Relaxed structures: C2/m TaAs2(20-1) on Pm-3m LaMg(110)

5 cells of TaAs2(20-1) on 5 of LaMg(110), with [1-12] along [1-11]; the film is strained by −0.5% and −3.6% in the plane and +1.1% along its normal. The learned potential PET-MAD placed the film on the substrate, for up to three pairs of terminations. DFT then relaxed up to 6 Å on each side of the interface, with the rest of the substrate held and the rest of the film rigid, and the same atoms of each slab alone.

The interface (60 As, 25 La, 25 Mg and 30 Ta atoms), relaxed in r2SCAN+rVV10:
140
Lattice="3.9634 5.6052 0 -11.8903 11.2103 0 0 0 40.32" pbc="T T F"
Mg -1.983 2.794 7.404
La -3.965 5.597 7.397
La -0.001 5.597 7.397
Mg -5.946 8.399 7.404
Mg -1.983 8.399 7.404
La -7.928 11.202 7.397
La -3.965 11.202 7.397
Mg -9.91 14.004 7.404
Mg -5.946 14.004 7.404
La -7.928 16.807 7.397
La -0.002 2.804 10.112
Mg -5.942 5.608 10.08
Mg -1.978 5.608 10.08
Mg 1.985 5.608 10.08
La -7.928 8.409 10.112
La -3.965 8.409 10.112
La -0.001 8.409 10.112
Mg -9.905 11.213 10.08
Mg -5.942 11.213 10.08
La -7.928 14.015 10.112
La 0 0 12.895
Mg -1.982 2.803 12.895
Mg 1.982 2.803 12.895
La -3.963 5.605 12.895
La 0 5.605 12.895
Mg -5.945 8.408 12.895
Mg -1.982 8.408 12.895
La -7.927 11.21 12.895
La -3.963 11.21 12.895
Mg -5.945 14.013 12.895
La -0.02 2.689 15.639
Mg 1.963 5.543 15.596
La -7.879 8.411 15.615
Mg -1.878 5.564 15.711
La -3.901 8.391 15.7
La 0.027 8.439 15.726
La -7.981 13.96 15.666
Mg -5.899 5.628 15.767
Mg -9.91 11.139 15.768
Mg -5.943 11.222 15.757
Mg -5.482 14.053 18.444
La 0.27 5.802 18.514
La -8.012 16.174 18.54
Mg -1.875 3.035 18.614
La -3.727 6.316 18.565
Mg -6.38 8.305 18.581
La -3.915 10.788 18.578
Mg 1.278 2.542 18.673
La -7.971 11.646 18.703
Mg -1.231 8.819 18.752
As -0.22 3.806 20.71
As -3.891 8.453 20.723
As -5.739 12.751 20.685
As -8.831 13.934 20.694
As 2.442 6.107 20.777
As -6.431 6.256 20.829
As -0.798 7.204 20.849
As -10.063 10.516 20.807
As -7.043 9.485 20.878
As -3.364 4.98 20.994
Ta 0.82 1.613 21.672
Ta -2.422 2.738 21.744
Ta -1.655 9.539 21.744
Ta -4.78 10.67 21.787
Ta -7.923 11.745 21.853
Ta 0.571 5.777 22.728
Ta -8.121 15.857 22.701
Ta -2.593 6.927 22.787
Ta -5.745 8.06 22.777
Ta -8.916 9.12 22.773
As 1.518 3.462 23.381
As -1.661 4.587 23.412
As -4.813 5.73 23.429
As -3.984 12.451 23.46
As -7.186 13.593 23.455
As -1.097 1.4 23.623
As -0.332 8.144 23.654
As -3.479 9.288 23.662
As -6.653 10.384 23.691
As -9.848 11.484 23.659
As 0.713 6.039 25.504
As -2.46 7.156 25.523
As -5.629 8.275 25.532
As -8.799 9.403 25.527
As -8.01 16.128 25.511
As 1.271 2.891 25.741
As -1.9 4.012 25.741
As -5.07 5.133 25.741
As -4.278 11.86 25.741
As -7.448 12.981 25.741
Ta -0.982 1.664 26.359
Ta -0.189 8.39 26.359
Ta -3.36 9.511 26.359
Ta -6.531 10.632 26.359
Ta -9.701 11.753 26.359
Ta 2.001 4.727 27.485
Ta -1.17 5.848 27.485
Ta -4.341 6.969 27.485
Ta -7.511 8.091 27.485
Ta -6.719 14.817 27.485
As -0.251 3.498 28.102
As -3.421 4.619 28.102
As -2.629 11.345 28.102
As -5.799 12.466 28.102
As -8.97 13.587 28.102
As 1.099 7.079 28.321
As -2.072 8.2 28.321
As -5.243 9.321 28.321
As -8.414 10.442 28.321
As -11.584 11.563 28.321
As 2.107 4.947 30.177
As -1.064 6.068 30.177
As -4.235 7.189 30.177
As -7.406 8.31 30.177
As -6.613 15.036 30.177
As -0.518 2.922 30.409
As -3.689 4.043 30.409
As -2.896 10.769 30.409
As -6.067 11.89 30.409
As -9.238 13.011 30.409
Ta 0.415 0.585 31.049
Ta 1.208 7.311 31.049
Ta -1.963 8.433 31.049
Ta -5.134 9.554 31.049
Ta -8.305 10.675 31.049
Ta 0.218 4.742 32.111
Ta -2.953 5.863 32.111
Ta -6.124 6.984 32.111
Ta -5.331 13.71 32.111
Ta -8.502 14.831 32.111
As 1.178 2.434 32.848
As -1.993 3.555 32.848
As -1.2 10.281 32.848
As -4.371 11.402 32.848
As -7.542 12.523 32.848
As 2.476 5.939 33.019
As -0.694 7.059 33.019
As -3.865 8.181 33.019
As -7.036 9.302 33.019
As -10.207 10.423 33.019

The strained slab of C2/m TaAs2(20-1) alone (60 As and 30 Ta atoms), relaxed in r2SCAN+rVV10:
90
Lattice="3.9634 5.6052 0 -11.8903 11.2103 0 0 0 25.6" pbc="T T F"
As 2.542 5.969 6.721
As -0.628 7.09 6.721
As -3.799 8.211 6.721
As -6.97 9.332 6.722
As -10.141 10.453 6.721
As -0.11 3.921 6.77
As -3.281 5.042 6.77
As -6.452 6.163 6.77
As -5.659 12.889 6.77
As -8.83 14.01 6.77
Ta 0.848 1.613 7.573
Ta -2.323 2.734 7.572
Ta -1.531 9.46 7.572
Ta -4.701 10.581 7.573
Ta -7.872 11.702 7.573
Ta 0.665 5.767 8.68
Ta -2.505 6.888 8.68
Ta -5.676 8.009 8.68
Ta -8.847 9.13 8.681
Ta -8.054 15.856 8.681
As 1.591 3.421 9.268
As -1.58 4.542 9.268
As -4.751 5.663 9.268
As -3.958 12.389 9.268
As -7.129 13.51 9.268
As -1.031 1.408 9.51
As -0.238 8.134 9.51
As -3.409 9.255 9.51
As -6.58 10.376 9.51
As -9.75 11.497 9.51
As 0.776 6.012 11.399
As -2.395 7.133 11.399
As -5.566 8.254 11.399
As -8.737 9.375 11.399
As -7.944 16.101 11.399
As 1.336 2.868 11.623
As -1.835 3.989 11.623
As -5.005 5.11 11.623
As -4.213 11.837 11.623
As -7.383 12.958 11.623
Ta -0.917 1.641 12.24
Ta -0.124 8.367 12.24
Ta -3.295 9.488 12.24
Ta -6.466 10.609 12.24
Ta -9.636 11.73 12.24
Ta 2.066 4.704 13.366
Ta -1.105 5.825 13.366
Ta -4.276 6.946 13.366
Ta -7.446 8.068 13.366
Ta -6.654 14.794 13.366
As -0.186 3.474 13.983
As -3.356 4.596 13.983
As -2.564 11.322 13.983
As -5.734 12.443 13.983
As -8.905 13.564 13.983
As 1.164 7.056 14.202
As -2.007 8.177 14.202
As -5.178 9.298 14.202
As -8.349 10.419 14.202
As -11.519 11.54 14.202
As 2.172 4.924 16.059
As -0.999 6.045 16.059
As -4.17 7.166 16.059
As -7.341 8.287 16.059
As -6.548 15.013 16.059
As -0.453 2.899 16.29
As -3.624 4.02 16.29
As -2.831 10.746 16.29
As -6.002 11.867 16.29
As -9.173 12.989 16.29
Ta 1.273 7.288 16.93
Ta -1.898 8.41 16.93
Ta -5.069 9.531 16.93
Ta -8.24 10.652 16.93
Ta -11.41 11.773 16.93
Ta 0.283 4.719 17.992
Ta -2.888 5.84 17.992
Ta -6.059 6.961 17.992
Ta -5.266 13.687 17.992
Ta -8.437 14.808 17.992
As 1.243 2.411 18.729
As -1.928 3.532 18.729
As -1.135 10.258 18.729
As -4.306 11.379 18.729
As -7.477 12.5 18.729
As 2.541 5.915 18.9
As -0.629 7.037 18.9
As -3.8 8.158 18.9
As -6.971 9.279 18.9
As -10.142 10.4 18.9
